Relaxed surfaces of Cu2BiLa3O8 (Amm2)

Miller indices refer to the conventional cell with roughly a = 5.6 Å, b = 5.6 Å, c = 12.6 Å. A slab's termination, or an adsorbate's site, needn't be the most stable one. Unless it was free, the lattice is the bulk crystal's, which may come from another functional.

A (113) slab (4 Bi, 8 Cu, 12 La and 32 O atoms, net moment 0.2 μB), relaxed in r2SCAN with the first 24 atoms held:
56
Lattice="7.9511 0 0 1.9885 8.7004 0 0 0 26.4704" pbc="T T F"
O 3.953 5.563 11.405
O 7.973 5.578 11.389
La 3.975 3.184 11.881
La 7.951 3.236 11.93
Cu 1.987 0.537 12.119
Cu 5.963 0.536 12.118
O 7.951 0.617 12.127
Bi 1.988 6.348 12.129
O 3.974 0.55 12.199
La 5.963 6.534 12.305
O 1.998 4.223 12.829
O 5.952 4.193 12.861
O 4.025 7.922 13.61
O 7.901 7.921 13.611
O 7.928 2.838 14.3
O 3.997 2.853 14.284
La 3.975 0.511 14.824
La 7.95 0.46 14.776
Bi 5.963 3.623 15.024
Cu 3.975 6.512 15.013
Cu 7.951 6.512 15.014
O 5.964 6.593 15.022
O 1.986 6.525 15.094
La 1.987 3.809 15.199
O 1.967 4.729 8.348
O 5.985 4.75 8.393
O 7.906 8.338 8.388
O 4.021 8.355 8.389
La 3.965 5.908 8.996
La 7.96 5.934 8.974
Bi 3.97 0.325 9.159
La 7.953 0.528 9.317
Cu 2.006 3.232 9.337
Cu 5.945 3.235 9.347
O 7.953 3.113 9.383
O 3.976 3.332 9.435
O 1.992 7.054 10.042
O 5.958 7.127 10.041
O 1.944 1.898 10.738
O 6.01 1.897 10.737
O 5.977 1.429 15.765
O 1.973 1.392 15.877
O 3.951 5.217 16.387
O 7.976 5.224 16.394
O 3.966 0.118 17.253
O 7.959 0.137 17.267
La 5.996 6.372 17.62
La 1.953 6.411 17.713
Cu 3.992 3.824 17.83
Cu 7.935 3.809 17.84
O 1.987 3.891 17.845
Bi 1.988 0.769 17.956
La 5.958 0.961 18.019
O 5.962 3.606 18.085
O 7.922 7.32 18.539
O 3.999 7.353 18.475

A (110) slab (6 Bi, 12 Cu, 18 La and 48 O atoms, net moment 0.7 μB), relaxed in r2SCAN:
84
Lattice="7.9511 0 0 0 12.6707 0 0 0 25.6776" pbc="T T F"
O 2.037 3.337 7.831
O 5.932 3.354 7.802
O 2.047 9.373 7.787
O 5.905 9.352 7.78
La 7.922 4.503 7.924
Cu 3.929 0.037 8.044
La 4.03 4.622 7.951
O 1.855 6.304 8.047
O 6.118 6.282 8.05
La 0.009 8.16 7.988
Bi 3.96 8.334 7.959
O 1.978 12.635 7.961
Cu 0.041 0.038 8.055
O 5.966 0.044 8.066
La 5.958 1.877 9.71
Bi 2.006 2.133 9.658
La 5.955 10.803 9.731
O 0.021 3.176 9.789
O 3.971 3.213 9.798
O 3.954 6.3 9.829
O 3.962 9.344 9.803
O 0.01 9.45 9.831
La 1.989 10.848 9.764
O 0.036 6.241 9.883
Cu 1.968 6.311 9.908
Cu 6 6.32 9.923
O 4.019 12.52 9.973
O 7.903 12.527 9.975
O 1.973 3.137 11.787
O 5.991 3.126 11.846
O 2.083 6.234 11.836
O 5.878 6.245 11.848
O 1.957 9.464 11.822
O 5.988 9.483 11.814
O 5.954 12.556 11.842
La 0.018 4.524 11.878
La 3.972 4.459 11.873
La 3.981 8.13 11.917
Bi 7.939 8.403 11.901
O 1.995 12.547 11.901
Cu 3.979 12.621 11.868
Cu 7.946 12.621 11.866
La 1.984 1.795 13.76
Bi 5.978 2.068 13.776
O 0.011 6.221 13.835
O 3.971 6.212 13.777
Cu 1.987 6.285 13.81
Cu 5.971 6.285 13.811
O 7.926 9.462 13.832
La 1.994 10.795 13.804
La 5.947 10.859 13.8
O 0.087 12.58 13.829
O 3.883 12.569 13.841
O 4.008 3.128 13.856
O 7.929 3.148 13.864
O 3.992 9.473 13.891
O 1.946 6.185 15.704
O 6.013 6.191 15.703
O 5.955 3.114 15.846
O 2.012 12.635 15.849
Cu 3.997 12.646 15.769
O 5.93 12.577 15.795
Cu 7.917 12.656 15.755
O 2.004 3.008 15.874
La 0.01 4.468 15.947
La 3.976 4.513 15.914
O 1.995 9.548 15.88
O 5.944 9.511 15.888
La 0.007 8.212 15.967
Bi 3.96 8.468 16.02
O -0.001 6.379 17.611
Cu 2.037 6.372 17.634
Cu 5.925 6.374 17.623
O 4.111 12.639 17.631
O 7.799 12.617 17.628
La 5.956 1.824 17.69
Bi 2.006 1.998 17.718
O 3.988 6.299 17.717
La 1.936 10.957 17.727
O 3.929 9.672 17.846
La 5.994 10.838 17.753
O 0.061 3.017 17.898
O 3.918 3.038 17.89
O 0.033 9.69 17.875

A (113) slab (4 Bi, 8 Cu, 12 La and 32 O atoms), relaxed in r2SCAN with the first 24 atoms held:
56
Lattice="7.9511 0 0 1.9885 8.7004 0 0 0 27.2206" pbc="T T F"
La 3.975 3.184 11.881
La 7.951 3.236 11.93
Cu 1.987 0.537 12.119
Cu 5.963 0.536 12.118
O 7.951 0.617 12.127
Bi 1.988 6.348 12.129
O 3.974 0.55 12.199
La 5.963 6.534 12.305
O 1.998 4.223 12.829
O 5.952 4.193 12.861
O 4.025 7.922 13.61
O 7.901 7.921 13.611
O 7.928 2.838 14.3
O 3.997 2.853 14.284
La 3.975 0.511 14.824
La 7.95 0.46 14.776
Bi 5.963 3.623 15.024
Cu 3.975 6.512 15.013
Cu 7.951 6.512 15.014
O 5.964 6.593 15.022
O 1.986 6.525 15.094
La 1.987 3.809 15.199
O 5.973 1.498 15.724
O 1.976 1.468 15.756
O 1.962 4.841 8.23
O 4.017 8.41 8.406
O 7.911 8.393 8.415
La 3.839 6.009 9.018
La 8.076 6.016 8.996
Bi 3.969 0.295 9.247
Cu 5.925 3.145 9.339
O 7.798 3.23 9.255
Cu 2.041 3.304 9.251
O 4.108 3.517 9.333
La 7.97 0.644 9.367
O 5.958 6.962 9.888
O 1.98 7.08 9.968
O 1.928 1.942 10.671
O 6.009 1.859 10.796
O 3.927 5.627 11.347
O 7.99 5.599 11.303
O 3.972 5.236 16.36
O 7.985 5.213 16.479
O 2.03 8.68 17.087
O 3.986 0.129 17.19
Cu 4.018 3.924 17.715
La 5.998 6.507 17.706
Cu 7.918 3.75 17.776
O 2.136 3.908 17.75
La 1.954 6.414 17.799
Bi 1.857 0.848 17.925
O 5.853 3.776 17.971
La 6.066 0.997 18.054
O 3.971 7.368 18.548
O 7.957 7.371 18.607
O 8.011 2.205 18.696

A (013) slab (4 Bi, 8 Cu, 12 La and 32 O atoms, net moment 0.4 μB), relaxed in r2SCAN with the first 21 atoms held:
56
Lattice="5.6226 0 0 0 10.5475 0 0 0 29.16" pbc="T T F"
O 1.441 5.544 12.073
O 4.181 5.544 12.073
La 2.811 3.383 12.665
O 1.383 1.464 12.893
O 4.24 1.464 12.893
Cu 2.811 6.733 12.886
La 2.811 10.086 13.103
O 1.441 7.846 13.802
O 4.181 7.846 13.802
La 0 5.673 14.297
Bi 0 1.94 14.586
O 1.383 3.699 14.572
O 4.24 3.699 14.572
Cu 0 8.981 14.574
O 1.441 10.038 15.449
O 4.181 10.038 15.449
La 2.811 7.878 16.042
Cu 2.811 0.68 16.263
O 1.383 5.959 16.27
O 4.24 5.959 16.27
La 2.811 4.034 16.479
Cu 0 1.366 8.042
O 1.577 1.057 8.769
O 4.046 1.057 8.769
La 2.811 9.393 9.332
Cu 2.811 2.306 9.479
O 1.441 7.416 9.539
O 4.181 7.416 9.539
La 2.811 5.638 9.947
O 1.46 3.399 10.408
O 4.163 3.399 10.408
La 0 1.177 10.966
Bi 0 7.915 11.102
O 1.4 9.749 11.132
O 4.222 9.749 11.132
Cu 0 4.472 11.156
O 1.445 1.747 17.205
O 4.177 1.747 17.205
La 0 10.205 17.752
Cu 0 2.888 17.889
Bi 0 6.469 17.978
O 1.397 8.256 17.965
O 4.226 8.256 17.965
O 1.441 4.003 18.76
O 4.181 4.003 18.76
La 2.811 1.828 19.523
Cu 2.811 5.151 19.518
La 2.811 8.394 19.805
O 1.366 10.432 19.853
O 4.256 10.432 19.853
O 1.534 6.221 20.243
O 4.089 6.221 20.243
La 0 4.312 20.754
O 1.312 2.398 21.214
O 4.311 2.398 21.214
Bi 0 0.719 21.404

A (111) slab (3 Bi, 6 Cu, 9 La and 24 O atoms), relaxed in r2SCAN with the first 14 atoms held:
42
Lattice="6.931 0 0 2.28 7.6171 0 0 0 26.147" pbc="T T F"
O 1.199 1.694 11.613
O 2.345 5.547 11.634
Bi 3.888 7.137 11.943
La 2.982 3.258 12.02
O 4.167 0.88 12.591
O 5.279 4.594 12.589
La 6.342 2.252 13.12
La 7.418 6.08 13.099
O 1.199 3.804 13.541
O 2.345 7.588 13.499
O 4.167 2.903 14.44
Cu 3.525 1.021 14.467
Cu 4.663 4.83 14.467
O 5.279 6.722 14.534
O 2.469 1.377 7.829
O 3.653 5.093 7.867
Bi 3.976 2.939 8.311
La 5.291 6.742 8.383
O 5.355 0.353 8.935
O 6.616 4.351 8.968
La 7.465 1.917 9.278
La 1.759 5.695 9.316
O 2.463 3.382 9.705
O 3.539 7.272 9.723
O 5.204 2.589 10.581
O 6.397 6.384 10.648
Cu 4.689 0.651 10.702
Cu 5.85 4.492 10.706
O 6.948 2.097 15.396
O 8.05 5.864 15.403
Bi 1.482 3.718 15.823
La 2.857 7.44 15.916
O 2.917 1.163 16.257
O 4.075 5.045 16.253
La 5.109 2.596 16.872
La 6.288 6.444 16.94
O 5.648 0.402 17.283
O 6.806 4.172 17.264
Cu 2.438 1.417 18.085
Cu 3.551 5.094 18.082
O 4.158 7.054 18.107
O 3.154 3.209 18.344
